Relaxed structures from a DFT study of N at the Σ27 (115)[1-10] symmetric tilt grain boundary in fcc Cu

They can include metastable forms and reference structures, such as a clean host or a free molecule. Learned potentials proposed many of the starting structures, and made any amorphous part.

A periodic cell (Cu216N), relaxed in r2SCAN with the first 30 atoms held:
217
Lattice="7.5851 0 0 0 13.1378 0 0 0 24.9664" pbc="T T T"
Cu 0 7.559 0.283
Cu 2.528 7.559 0.283
Cu 5.057 7.559 0.283
Cu 1.264 2.945 0.716
Cu 3.793 2.945 0.716
Cu 6.321 2.945 0.716
Cu 1.264 5.498 1.005
Cu 3.793 5.498 1.005
Cu 6.321 5.498 1.005
Cu 0 10.713 0.956
Cu 2.528 10.713 0.956
Cu 5.057 10.713 0.956
Cu 1.264 12.79 1.396
Cu 3.793 12.79 1.396
Cu 6.321 12.79 1.396
Cu 1.264 6.221 23.57
Cu 3.793 6.221 23.57
Cu 6.321 6.221 23.57
Cu 0 4.144 24.01
Cu 2.528 4.144 24.01
Cu 5.057 4.144 24.01
Cu 1.264 12.067 23.961
Cu 3.793 12.067 23.961
Cu 6.321 12.067 23.961
Cu 1.264 9.514 24.25
Cu 3.793 9.514 24.25
Cu 6.321 9.514 24.25
Cu 0 0.99 24.683
Cu 2.528 0.99 24.683
Cu 5.057 0.99 24.683
Cu 1.262 8.714 2.035
Cu 3.79 8.718 2.031
Cu 6.319 8.719 2.031
Cu 0.004 1.587 2.283
Cu 2.531 1.587 2.283
Cu 5.06 1.587 2.285
Cu 2.526 4.086 2.629
Cu 5.055 4.086 2.628
Cu 7.583 4.086 2.628
Cu 2.523 6.678 3.005
Cu 5.05 6.681 3.002
Cu 7.577 6.678 3.003
Cu 1.263 10.965 3.082
Cu 3.792 10.968 3.085
Cu 6.318 10.968 3.085
Cu 1.266 0.122 3.812
Cu 3.794 0.125 3.812
Cu 6.324 0.124 3.811
Cu 1.262 2.535 4.225
Cu 3.79 2.537 4.226
Cu 6.319 2.538 4.225
Cu 2.525 9.137 4.172
Cu 5.05 9.136 4.169
Cu 7.578 9.137 4.172
Cu 1.257 4.974 4.592
Cu 3.788 4.975 4.593
Cu 6.312 4.976 4.592
Cu 1.252 7.332 5.236
Cu 3.781 7.335 5.238
Cu 6.308 7.336 5.238
Cu 2.528 11.614 5.153
Cu 5.054 11.618 5.16
Cu 7.58 11.613 5.151
Cu 2.525 0.893 5.803
Cu 5.052 0.889 5.802
Cu 7.578 0.893 5.803
Cu 2.521 3.283 6.22
Cu 5.048 3.272 6.229
Cu 7.574 3.284 6.22
Cu 1.254 9.849 6.24
Cu 3.787 9.853 6.246
Cu 6.307 9.851 6.245
Cu 2.517 5.665 6.654
Cu 5.042 5.667 6.656
Cu 7.567 5.667 6.653
Cu 1.254 12.35 7.212
Cu 3.784 12.357 7.24
Cu 6.314 12.358 7.24
Cu 2.512 8.08 7.319
Cu 5.04 8.084 7.327
Cu 7.567 8.08 7.32
Cu 1.252 1.603 7.846
Cu 3.779 1.588 7.865
Cu 6.312 1.59 7.866
Cu 1.248 4.025 8.22
Cu 3.778 4.027 8.221
Cu 6.303 4.03 8.221
Cu 2.515 10.538 8.316
Cu 7.568 10.537 8.319
Cu 5.042 10.561 8.337
Cu 1.244 6.424 8.647
Cu 3.772 6.438 8.657
Cu 6.301 6.44 8.657
Cu 1.243 8.678 9.414
Cu 3.769 8.716 9.421
Cu 6.302 8.717 9.421
Cu 2.567 13.036 9.396
Cu 7.524 13.036 9.399
Cu 5.046 13.016 9.495
Cu 2.518 2.511 9.831
Cu 5.041 2.481 9.825
Cu 7.564 2.51 9.83
Cu 2.509 4.979 10.166
Cu 5.035 4.966 10.168
Cu 7.559 4.979 10.166
Cu 1.251 10.8 10.505
Cu 3.802 10.938 10.496
Cu 6.285 10.933 10.499
N 1.255 12.695 10.812
Cu 1.244 6.858 11.106
Cu 3.78 6.871 11.1
Cu 6.293 6.873 11.101
Cu 3.811 1.148 11.511
Cu 6.281 1.144 11.511
Cu 1.254 1.294 11.627
Cu 2.514 8.909 11.579
Cu 5.036 8.939 11.571
Cu 7.561 8.909 11.579
Cu 3.767 3.648 11.756
Cu 6.301 3.647 11.757
Cu 1.242 3.702 11.778
Cu 2.539 12.187 12.239
Cu 5.044 12.198 12.219
Cu 7.55 12.188 12.241
Cu 2.518 5.585 12.81
Cu 5.038 5.564 12.799
Cu 7.558 5.587 12.81
Cu 1.243 10.186 13.211
Cu 3.771 10.217 13.192
Cu 6.302 10.218 13.192
Cu 2.509 2.544 13.501
Cu 5.035 2.524 13.486
Cu 7.562 2.542 13.501
Cu 1.251 7.636 13.525
Cu 3.784 7.642 13.518
Cu 6.302 7.645 13.517
Cu 1.248 0.432 13.942
Cu 3.775 0.423 13.895
Cu 6.306 0.423 13.896
Cu 1.246 4.507 14.605
Cu 3.777 4.494 14.603
Cu 6.302 4.494 14.603
Cu 2.509 11.589 14.762
Cu 5.034 11.594 14.764
Cu 7.56 11.59 14.762
Cu 2.517 9.088 15.126
Cu 5.043 9.097 15.121
Cu 7.568 9.088 15.125
Cu 2.52 6.524 15.532
Cu 5.045 6.521 15.533
Cu 7.57 6.523 15.533
Cu 1.244 2.22 15.62
Cu 3.774 2.209 15.609
Cu 6.299 2.209 15.61
Cu 1.239 13.04 16.318
Cu 3.77 13.044 16.308
Cu 6.294 13.045 16.308
Cu 2.518 4.026 16.718
Cu 5.044 4.023 16.721
Cu 7.569 4.025 16.719
Cu 1.248 10.637 16.715
Cu 3.777 10.639 16.722
Cu 6.305 10.64 16.723
Cu 1.255 8.21 17.104
Cu 3.785 8.212 17.102
Cu 6.312 8.213 17.102
Cu 2.513 1.532 17.676
Cu 5.038 1.534 17.677
Cu 7.564 1.532 17.676
Cu 1.258 5.848 17.733
Cu 3.787 5.847 17.737
Cu 6.315 5.848 17.736
Cu 2.514 12.26 18.308
Cu 5.04 12.263 18.311
Cu 7.566 12.26 18.307
Cu 2.518 9.881 18.73
Cu 5.048 9.883 18.732
Cu 7.578 9.881 18.73
Cu 1.255 3.29 18.762
Cu 3.783 3.292 18.767
Cu 6.312 3.291 18.767
Cu 2.528 7.497 19.162
Cu 5.056 7.499 19.16
Cu 7.584 7.497 19.162
Cu 1.251 0.772 19.748
Cu 3.78 0.773 19.752
Cu 6.308 0.773 19.752
Cu 0.001 5.075 19.802
Cu 2.526 5.076 19.801
Cu 5.056 5.076 19.803
Cu 1.255 11.554 20.371
Cu 3.783 11.555 20.373
Cu 6.313 11.554 20.373
Cu 1.263 9.12 20.736
Cu 3.791 9.12 20.734
Cu 6.32 9.12 20.734
Cu 2.522 2.574 20.816
Cu 5.051 2.573 20.817
Cu 7.58 2.574 20.815
Cu 1.271 6.709 21.151
Cu 3.8 6.709 21.151
Cu 6.327 6.708 21.151
Cu 1.264 4.412 21.879
Cu 3.791 4.413 21.877
Cu 6.32 4.412 21.877
Cu 2.521 0.112 21.975
Cu 5.05 0.112 21.976
Cu 7.579 0.112 21.975
Cu 2.525 10.658 22.337
Cu 5.054 10.658 22.334
Cu 7.583 10.658 22.336
Cu 0.004 8.162 22.68
Cu 2.534 8.162 22.681
Cu 5.062 8.162 22.679
Cu 1.262 2.155 22.941
Cu 3.79 2.155 22.943
Cu 6.32 2.155 22.942

A periodic cell (Cu216N), relaxed in r2SCAN with the first 30 atoms held:
217
Lattice="7.5851 0 0 0 13.1378 0 0 0 24.9664" pbc="T T T"
Cu 0 7.559 0.283
Cu 2.528 7.559 0.283
Cu 5.057 7.559 0.283
Cu 1.264 2.945 0.716
Cu 3.793 2.945 0.716
Cu 6.321 2.945 0.716
Cu 1.264 5.498 1.005
Cu 3.793 5.498 1.005
Cu 6.321 5.498 1.005
Cu 0 10.713 0.956
Cu 2.528 10.713 0.956
Cu 5.057 10.713 0.956
Cu 1.264 12.79 1.396
Cu 3.793 12.79 1.396
Cu 6.321 12.79 1.396
Cu 1.264 6.221 23.57
Cu 3.793 6.221 23.57
Cu 6.321 6.221 23.57
Cu 0 4.144 24.01
Cu 2.528 4.144 24.01
Cu 5.057 4.144 24.01
Cu 1.264 12.067 23.961
Cu 3.793 12.067 23.961
Cu 6.321 12.067 23.961
Cu 1.264 9.514 24.25
Cu 3.793 9.514 24.25
Cu 6.321 9.514 24.25
Cu 0 0.99 24.683
Cu 2.528 0.99 24.683
Cu 5.057 0.99 24.683
Cu 1.262 8.718 2.037
Cu 3.79 8.716 2.035
Cu 6.318 8.717 2.035
Cu 0.003 1.589 2.286
Cu 2.532 1.59 2.284
Cu 5.06 1.59 2.281
Cu 2.526 4.091 2.631
Cu 5.054 4.092 2.629
Cu 7.583 4.09 2.632
Cu 2.522 6.682 3.006
Cu 5.05 6.681 3.008
Cu 7.578 6.682 3.006
Cu 1.262 10.968 3.083
Cu 3.791 10.968 3.082
Cu 6.319 10.968 3.082
Cu 1.268 0.125 3.807
Cu 3.797 0.126 3.807
Cu 6.322 0.125 3.808
Cu 1.262 2.543 4.222
Cu 3.793 2.541 4.222
Cu 6.317 2.54 4.223
Cu 2.523 9.144 4.177
Cu 5.05 9.14 4.176
Cu 7.578 9.143 4.178
Cu 1.257 4.983 4.596
Cu 3.785 4.979 4.597
Cu 6.312 4.979 4.598
Cu 1.252 7.343 5.243
Cu 3.78 7.34 5.244
Cu 6.308 7.339 5.244
Cu 2.528 11.617 5.151
Cu 5.053 11.617 5.152
Cu 7.579 11.616 5.15
Cu 2.531 0.896 5.793
Cu 5.053 0.895 5.803
Cu 7.576 0.897 5.793
Cu 2.523 3.291 6.222
Cu 5.048 3.291 6.226
Cu 7.575 3.291 6.223
Cu 1.254 9.858 6.256
Cu 3.783 9.861 6.254
Cu 6.309 9.861 6.255
Cu 2.514 5.676 6.662
Cu 5.041 5.677 6.665
Cu 7.571 5.678 6.662
Cu 1.257 12.343 7.203
Cu 3.787 12.359 7.235
Cu 6.308 12.357 7.234
Cu 2.514 8.088 7.332
Cu 5.04 8.096 7.331
Cu 7.567 8.091 7.332
Cu 1.257 1.634 7.788
Cu 3.81 1.593 7.862
Cu 6.287 1.593 7.859
Cu 3.78 4.036 8.233
Cu 6.304 4.038 8.229
Cu 1.249 4.061 8.224
Cu 2.515 10.555 8.343
Cu 5.042 10.566 8.345
Cu 7.569 10.555 8.343
Cu 1.245 6.443 8.667
Cu 3.778 6.442 8.664
Cu 6.298 6.443 8.664
Cu 1.245 8.712 9.421
Cu 3.777 8.717 9.424
Cu 6.299 8.719 9.423
Cu 2.581 12.871 9.52
Cu 7.511 12.87 9.51
Cu 5.045 12.999 9.506
N 1.251 1.127 9.681
Cu 2.57 2.544 9.87
Cu 5.045 2.498 9.853
Cu 7.516 2.542 9.866
Cu 2.515 4.99 10.191
Cu 5.036 4.978 10.188
Cu 7.557 4.988 10.192
Cu 1.249 10.898 10.536
Cu 3.782 10.928 10.516
Cu 6.304 10.931 10.515
Cu 1.246 6.886 11.107
Cu 3.781 6.895 11.107
Cu 6.299 6.897 11.106
Cu 3.807 1.111 11.531
Cu 6.282 1.11 11.531
Cu 1.25 1.157 11.636
Cu 2.511 8.94 11.578
Cu 7.566 8.942 11.577
Cu 5.038 8.96 11.569
Cu 1.243 3.699 11.818
Cu 3.773 3.661 11.793
Cu 6.299 3.658 11.793
Cu 2.517 12.17 12.233
Cu 5.042 12.178 12.216
Cu 7.569 12.17 12.234
Cu 2.515 5.603 12.811
Cu 5.039 5.594 12.803
Cu 7.562 5.601 12.812
Cu 1.245 10.207 13.206
Cu 3.775 10.21 13.207
Cu 6.3 10.211 13.205
Cu 2.51 2.476 13.489
Cu 5.037 2.479 13.484
Cu 7.563 2.477 13.49
Cu 1.248 7.65 13.523
Cu 3.778 7.65 13.52
Cu 6.305 7.65 13.521
Cu 1.25 0.381 13.927
Cu 3.778 0.384 13.904
Cu 6.307 0.384 13.903
Cu 1.248 4.457 14.567
Cu 3.778 4.457 14.567
Cu 6.303 4.455 14.568
Cu 2.507 11.568 14.785
Cu 5.036 11.571 14.779
Cu 7.564 11.568 14.785
Cu 2.515 9.079 15.131
Cu 5.043 9.078 15.133
Cu 7.569 9.079 15.132
Cu 2.519 6.492 15.518
Cu 5.046 6.495 15.518
Cu 7.574 6.491 15.518
Cu 1.244 2.192 15.616
Cu 3.774 2.191 15.61
Cu 6.3 2.19 15.61
Cu 1.239 13.024 16.326
Cu 3.767 13.028 16.316
Cu 6.297 13.028 16.315
Cu 2.516 4.017 16.693
Cu 5.043 4.018 16.695
Cu 7.571 4.017 16.693
Cu 1.249 10.619 16.733
Cu 3.779 10.621 16.734
Cu 6.304 10.622 16.734
Cu 1.256 8.187 17.099
Cu 3.784 8.189 17.102
Cu 6.313 8.19 17.102
Cu 2.512 1.522 17.676
Cu 5.04 1.523 17.677
Cu 7.566 1.522 17.677
Cu 1.259 5.828 17.734
Cu 3.787 5.83 17.733
Cu 6.317 5.83 17.734
Cu 2.512 12.248 18.318
Cu 7.566 12.249 18.318
Cu 5.04 12.252 18.313
Cu 1.255 3.29 18.747
Cu 3.783 3.291 18.748
Cu 6.312 3.292 18.747
Cu 2.52 9.866 18.735
Cu 5.049 9.868 18.737
Cu 7.578 9.867 18.735
Cu 0 7.484 19.161
Cu 2.526 7.484 19.161
Cu 5.055 7.484 19.161
Cu 1.251 0.766 19.749
Cu 3.779 0.767 19.751
Cu 6.308 0.767 19.752
Cu 2.528 5.066 19.805
Cu 5.055 5.067 19.804
Cu 7.584 5.066 19.805
Cu 1.255 11.546 20.378
Cu 3.785 11.547 20.375
Cu 6.311 11.546 20.377
Cu 1.263 9.113 20.737
Cu 3.791 9.112 20.736
Cu 6.32 9.112 20.737
Cu 2.522 2.574 20.806
Cu 5.051 2.575 20.805
Cu 7.58 2.574 20.806
Cu 1.27 6.703 21.153
Cu 3.798 6.703 21.152
Cu 6.327 6.702 21.152
Cu 1.264 4.408 21.879
Cu 3.792 4.408 21.88
Cu 6.321 4.408 21.879
Cu 2.522 0.109 21.974
Cu 5.05 0.11 21.973
Cu 7.578 0.109 21.975
Cu 2.526 10.655 22.338
Cu 5.054 10.654 22.338
Cu 7.582 10.654 22.339
Cu 0.004 8.159 22.681
Cu 2.533 8.159 22.681
Cu 5.061 8.159 22.681
Cu 1.262 2.152 22.937
Cu 3.791 2.153 22.938
Cu 6.319 2.153 22.937

A periodic cell (Cu216N), relaxed in r2SCAN with the first 30 atoms held:
217
Lattice="7.5851 0 0 0 13.1378 0 0 0 24.9664" pbc="T T T"
Cu 0 7.559 0.283
Cu 2.528 7.559 0.283
Cu 5.057 7.559 0.283
Cu 1.264 2.945 0.716
Cu 3.793 2.945 0.716
Cu 6.321 2.945 0.716
Cu 1.264 5.498 1.005
Cu 3.793 5.498 1.005
Cu 6.321 5.498 1.005
Cu 0 10.713 0.956
Cu 2.528 10.713 0.956
Cu 5.057 10.713 0.956
Cu 1.264 12.79 1.396
Cu 3.793 12.79 1.396
Cu 6.321 12.79 1.396
Cu 1.264 6.221 23.57
Cu 3.793 6.221 23.57
Cu 6.321 6.221 23.57
Cu 0 4.144 24.01
Cu 2.528 4.144 24.01
Cu 5.057 4.144 24.01
Cu 1.264 12.067 23.961
Cu 3.793 12.067 23.961
Cu 6.321 12.067 23.961
Cu 1.264 9.514 24.25
Cu 3.793 9.514 24.25
Cu 6.321 9.514 24.25
Cu 0 0.99 24.683
Cu 2.528 0.99 24.683
Cu 5.057 0.99 24.683
Cu 1.262 8.715 2.026
Cu 3.792 8.714 2.033
Cu 6.318 8.713 2.033
Cu 0.003 1.588 2.287
Cu 2.531 1.588 2.286
Cu 5.06 1.592 2.282
Cu 2.528 4.089 2.629
Cu 5.055 4.088 2.63
Cu 7.581 4.089 2.63
Cu 2.521 6.679 3.01
Cu 5.05 6.675 3.003
Cu 7.579 6.679 3.01
Cu 1.263 10.964 3.083
Cu 3.792 10.966 3.08
Cu 6.317 10.966 3.079
Cu 1.266 0.122 3.813
Cu 3.8 0.124 3.808
Cu 6.318 0.125 3.808
Cu 1.262 2.543 4.221
Cu 3.792 2.536 4.226
Cu 6.317 2.537 4.227
Cu 2.524 9.129 4.162
Cu 5.051 9.137 4.175
Cu 7.577 9.13 4.163
Cu 1.257 4.978 4.599
Cu 3.785 4.975 4.598
Cu 6.313 4.975 4.598
Cu 2.535 11.609 5.142
Cu 7.574 11.61 5.142
Cu 3.782 7.334 5.245
Cu 6.307 7.334 5.246
Cu 5.055 11.611 5.152
Cu 1.252 7.337 5.253
Cu 2.532 0.9 5.796
Cu 5.052 0.895 5.811
Cu 7.574 0.901 5.797
Cu 2.52 3.279 6.228
Cu 5.046 3.284 6.228
Cu 7.575 3.283 6.226
Cu 1.256 9.829 6.216
Cu 3.786 9.844 6.247
Cu 6.31 9.844 6.248
Cu 2.516 5.664 6.664
Cu 5.042 5.669 6.666
Cu 7.567 5.668 6.664
Cu 1.258 12.381 7.149
Cu 3.81 12.355 7.235
Cu 6.291 12.356 7.235
Cu 2.516 8.082 7.341
Cu 5.042 8.077 7.34
Cu 7.566 8.082 7.343
Cu 1.254 1.619 7.855
Cu 3.782 1.577 7.88
Cu 6.311 1.58 7.877
Cu 1.249 4.026 8.23
Cu 3.778 4.015 8.229
Cu 6.305 4.017 8.228
Cu 2.551 10.508 8.32
Cu 7.541 10.505 8.319
Cu 5.045 10.54 8.354
Cu 1.244 6.421 8.661
Cu 3.774 6.424 8.667
Cu 6.299 6.427 8.667
N 1.251 11.818 9.007
Cu 3.778 8.697 9.447
Cu 6.302 8.698 9.448
Cu 1.247 8.665 9.453
Cu 5.047 13.008 9.529
Cu 2.573 13.101 9.63
Cu 7.517 13.104 9.63
Cu 2.515 2.492 9.847
Cu 5.042 2.471 9.84
Cu 7.571 2.493 9.848
Cu 2.51 4.96 10.175
Cu 5.037 4.95 10.173
Cu 7.561 4.964 10.177
Cu 3.803 10.92 10.549
Cu 6.284 10.921 10.548
Cu 1.25 10.816 10.655
Cu 1.248 6.848 11.116
Cu 3.78 6.853 11.108
Cu 6.298 6.854 11.109
Cu 3.784 1.141 11.529
Cu 6.306 1.142 11.531
Cu 1.253 1.17 11.568
Cu 2.52 8.882 11.616
Cu 5.039 8.911 11.596
Cu 7.56 8.881 11.617
Cu 3.774 3.644 11.768
Cu 6.296 3.645 11.77
Cu 1.242 3.66 11.773
Cu 2.522 12.214 12.242
Cu 5.044 12.214 12.219
Cu 7.564 12.217 12.243
Cu 2.514 5.561 12.808
Cu 5.038 5.562 12.811
Cu 7.563 5.56 12.807
Cu 1.246 10.218 13.184
Cu 3.775 10.222 13.191
Cu 6.302 10.222 13.189
Cu 2.506 2.523 13.498
Cu 5.035 2.509 13.487
Cu 7.565 2.522 13.498
Cu 1.249 7.608 13.546
Cu 3.778 7.622 13.535
Cu 6.306 7.622 13.534
Cu 1.249 0.419 13.919
Cu 3.779 0.418 13.907
Cu 6.303 0.418 13.908
Cu 1.247 4.488 14.605
Cu 3.777 4.482 14.603
Cu 6.303 4.48 14.602
Cu 2.506 11.585 14.769
Cu 5.036 11.59 14.764
Cu 7.565 11.586 14.768
Cu 2.513 9.089 15.116
Cu 5.044 9.092 15.116
Cu 7.573 9.09 15.117
Cu 2.52 6.507 15.544
Cu 5.046 6.512 15.537
Cu 7.571 6.508 15.545
Cu 1.245 2.209 15.621
Cu 3.773 2.207 15.614
Cu 6.302 2.207 15.614
Cu 1.241 13.038 16.318
Cu 3.769 13.039 16.311
Cu 6.299 13.039 16.311
Cu 2.517 4.021 16.722
Cu 5.044 4.019 16.719
Cu 7.572 4.021 16.722
Cu 1.249 10.633 16.721
Cu 3.779 10.634 16.721
Cu 6.305 10.635 16.72
Cu 1.256 8.203 17.098
Cu 3.784 8.208 17.098
Cu 6.312 8.208 17.099
Cu 2.513 1.528 17.679
Cu 5.04 1.527 17.677
Cu 7.567 1.528 17.68
Cu 1.26 5.842 17.742
Cu 3.79 5.842 17.741
Cu 6.314 5.843 17.74
Cu 2.514 12.257 18.311
Cu 5.04 12.258 18.308
Cu 7.568 12.257 18.311
Cu 2.52 9.877 18.728
Cu 5.049 9.879 18.732
Cu 7.576 9.876 18.728
Cu 1.255 3.288 18.765
Cu 3.785 3.287 18.766
Cu 6.311 3.288 18.766
Cu -0.001 7.494 19.161
Cu 2.529 7.494 19.16
Cu 5.057 7.496 19.162
Cu 1.252 0.77 19.752
Cu 3.78 0.77 19.752
Cu 6.308 0.77 19.753
Cu 2.529 5.072 19.805
Cu 5.056 5.073 19.806
Cu 7.583 5.071 19.805
Cu 1.256 11.551 20.373
Cu 3.785 11.551 20.373
Cu 6.313 11.551 20.373
Cu 1.264 9.117 20.733
Cu 3.791 9.118 20.734
Cu 6.321 9.118 20.735
Cu 2.523 2.572 20.816
Cu 5.051 2.571 20.818
Cu 7.58 2.572 20.816
Cu 1.272 6.706 21.15
Cu 3.799 6.707 21.151
Cu 6.328 6.707 21.152
Cu 1.265 4.411 21.878
Cu 3.793 4.411 21.88
Cu 6.322 4.41 21.879
Cu 2.523 0.111 21.976
Cu 5.051 0.109 21.977
Cu 7.579 0.112 21.975
Cu 2.526 10.657 22.335
Cu 5.055 10.657 22.338
Cu 7.583 10.657 22.336
Cu 0.005 8.162 22.68
Cu 2.532 8.161 22.68
Cu 5.061 8.162 22.68
Cu 1.262 2.153 22.941
Cu 3.791 2.154 22.943
Cu 6.319 2.154 22.944

A periodic cell (Cu216N), relaxed in r2SCAN with the first 30 atoms held:
217
Lattice="7.5851 0 0 0 13.1378 0 0 0 24.9664" pbc="T T T"
Cu 0 7.559 0.283
Cu 2.528 7.559 0.283
Cu 5.057 7.559 0.283
Cu 1.264 2.945 0.716
Cu 3.793 2.945 0.716
Cu 6.321 2.945 0.716
Cu 1.264 5.498 1.005
Cu 3.793 5.498 1.005
Cu 6.321 5.498 1.005
Cu 0 10.713 0.956
Cu 2.528 10.713 0.956
Cu 5.057 10.713 0.956
Cu 1.264 12.79 1.396
Cu 3.793 12.79 1.396
Cu 6.321 12.79 1.396
Cu 1.264 6.221 23.57
Cu 3.793 6.221 23.57
Cu 6.321 6.221 23.57
Cu 0 4.144 24.01
Cu 2.528 4.144 24.01
Cu 5.057 4.144 24.01
Cu 1.264 12.067 23.961
Cu 3.793 12.067 23.961
Cu 6.321 12.067 23.961
Cu 1.264 9.514 24.25
Cu 3.793 9.514 24.25
Cu 6.321 9.514 24.25
Cu 0 0.99 24.683
Cu 2.528 0.99 24.683
Cu 5.057 0.99 24.683
Cu 1.262 8.723 2.022
Cu 3.791 8.722 2.022
Cu 6.321 8.721 2.022
Cu 0.003 1.597 2.285
Cu 2.531 1.596 2.283
Cu 5.061 1.596 2.284
Cu 2.526 4.098 2.633
Cu 5.057 4.098 2.634
Cu 7.584 4.098 2.634
Cu 2.525 6.688 2.999
Cu 5.055 6.688 2.999
Cu 7.582 6.686 3.004
Cu 1.265 10.974 3.078
Cu 3.794 10.974 3.08
Cu 6.323 10.973 3.079
Cu 1.268 0.137 3.802
Cu 3.794 0.138 3.802
Cu 6.322 0.136 3.803
Cu 2.526 9.139 4.149
Cu 5.054 9.139 4.149
Cu 1.263 2.559 4.227
Cu 3.791 2.562 4.22
Cu 6.319 2.559 4.228
Cu 7.582 9.139 4.153
Cu 1.26 4.997 4.605
Cu 3.787 5.001 4.598
Cu 6.316 4.997 4.606
Cu 0 11.631 5.136
Cu 2.527 11.632 5.137
Cu 5.055 11.632 5.136
Cu 1.257 7.351 5.24
Cu 3.785 7.351 5.239
Cu 6.312 7.352 5.24
Cu 2.527 0.932 5.777
Cu 5.05 0.932 5.777
Cu 7.583 0.929 5.776
Cu 2.526 3.324 6.226
Cu 5.045 3.324 6.227
Cu 7.578 3.324 6.23
Cu 1.257 9.86 6.207
Cu 3.785 9.857 6.204
Cu 6.313 9.861 6.207
Cu 2.519 5.701 6.678
Cu 5.045 5.701 6.68
Cu 7.575 5.706 6.679
Cu 1.261 12.399 7.178
Cu 3.785 12.401 7.182
Cu 6.311 12.397 7.176
Cu 2.514 8.113 7.321
Cu 5.043 8.113 7.321
Cu 7.571 8.115 7.325
Cu 1.265 1.644 7.815
Cu 3.782 1.644 7.832
Cu 6.302 1.645 7.815
Cu 1.259 4.077 8.247
Cu 6.304 4.076 8.248
Cu 3.78 4.072 8.256
Cu 2.517 10.598 8.261
Cu 5.043 10.6 8.261
Cu 7.573 10.597 8.261
Cu 1.248 6.486 8.686
Cu 3.773 6.485 8.684
Cu 6.301 6.488 8.686
Cu 7.574 13.043 9.299
Cu 2.528 13.064 9.35
Cu 5.03 13.061 9.348
Cu 1.249 8.797 9.396
Cu 3.775 8.791 9.388
Cu 6.302 8.8 9.395
Cu 7.576 2.495 9.748
Cu 2.538 2.488 9.834
Cu 5.026 2.486 9.834
Cu 2.517 5.026 10.217
Cu 5.032 5.026 10.214
Cu 7.567 5.035 10.213
Cu 1.248 11.107 10.382
Cu 3.777 11.07 10.385
Cu 6.307 11.111 10.383
Cu 1.25 6.993 11.109
Cu 3.783 7.01 11.103
Cu 6.312 6.995 11.108
Cu 1.301 0.836 11.383
Cu 6.259 0.825 11.374
Cu 3.779 0.969 11.44
Cu 2.508 9.106 11.511
Cu 5.045 9.111 11.51
Cu 7.569 9.115 11.509
N 7.565 2.236 11.663
Cu 3.775 3.607 11.765
Cu 1.296 3.666 11.803
Cu 6.251 3.666 11.8
Cu 2.519 12.023 12.265
Cu 5.034 12.024 12.265
Cu 7.57 11.995 12.291
Cu 2.52 5.595 12.746
Cu 5.042 5.595 12.746
Cu 7.573 5.613 12.773
Cu 1.248 10.108 13.307
Cu 3.776 10.118 13.296
Cu 6.301 10.113 13.307
Cu 2.535 2.411 13.472
Cu 5.016 2.412 13.471
Cu 1.257 7.619 13.533
Cu 3.782 7.612 13.528
Cu 6.309 7.627 13.527
Cu 7.568 2.453 13.575
Cu 1.26 0.324 13.89
Cu 3.778 0.325 13.876
Cu 6.298 0.325 13.888
Cu 1.265 4.446 14.529
Cu 3.781 4.431 14.51
Cu 6.295 4.446 14.53
Cu 2.513 11.532 14.812
Cu 5.038 11.533 14.812
Cu 7.568 11.531 14.818
Cu 2.518 9.017 15.185
Cu 5.045 9.018 15.185
Cu 7.573 9.017 15.19
Cu 2.523 6.453 15.53
Cu 5.045 6.455 15.531
Cu 7.576 6.452 15.524
Cu 1.258 2.161 15.608
Cu 3.777 2.159 15.592
Cu 6.291 2.162 15.608
Cu 1.246 13.005 16.321
Cu 3.775 13.006 16.317
Cu 6.303 13.007 16.32
Cu 7.573 4.001 16.649
Cu 2.523 4.003 16.661
Cu 5.038 4.003 16.662
Cu 1.256 10.591 16.755
Cu 3.782 10.594 16.753
Cu 6.309 10.592 16.755
Cu 6.314 8.15 17.137
Cu 1.258 8.151 17.137
Cu 3.786 8.158 17.139
Cu 2.516 1.506 17.67
Cu 5.042 1.506 17.672
Cu 7.572 1.504 17.677
Cu 1.259 5.792 17.746
Cu 6.317 5.792 17.746
Cu 3.788 5.798 17.751
Cu 2.518 12.233 18.316
Cu 5.045 12.234 18.316
Cu 7.573 12.231 18.314
Cu 1.258 3.286 18.719
Cu 3.787 3.284 18.729
Cu 6.315 3.286 18.719
Cu 2.525 9.847 18.752
Cu 5.053 9.849 18.753
Cu 7.581 9.844 18.75
Cu 0 7.456 19.181
Cu 2.528 7.46 19.181
Cu 5.058 7.46 19.181
Cu 1.255 0.754 19.748
Cu 3.783 0.757 19.748
Cu 6.31 0.754 19.748
Cu 0.001 5.043 19.818
Cu 2.529 5.044 19.818
Cu 5.059 5.044 19.818
Cu 1.259 11.534 20.375
Cu 3.789 11.536 20.376
Cu 6.317 11.534 20.374
Cu 1.266 9.099 20.748
Cu 3.794 9.099 20.747
Cu 6.323 9.1 20.748
Cu 2.523 2.569 20.791
Cu 5.056 2.569 20.792
Cu 7.582 2.568 20.79
Cu 1.273 6.687 21.163
Cu 3.8 6.688 21.163
Cu 6.328 6.687 21.164
Cu 1.264 4.394 21.886
Cu 3.794 4.394 21.886
Cu 6.322 4.394 21.887
Cu 2.524 0.102 21.97
Cu 5.051 0.101 21.97
Cu 7.58 0.101 21.97
Cu 2.527 10.652 22.339
Cu 5.056 10.652 22.339
Cu 7.584 10.653 22.34
Cu 0.005 8.155 22.686
Cu 2.533 8.155 22.686
Cu 5.062 8.155 22.686
Cu 1.262 2.143 22.93
Cu 3.791 2.142 22.928
Cu 6.319 2.143 22.93
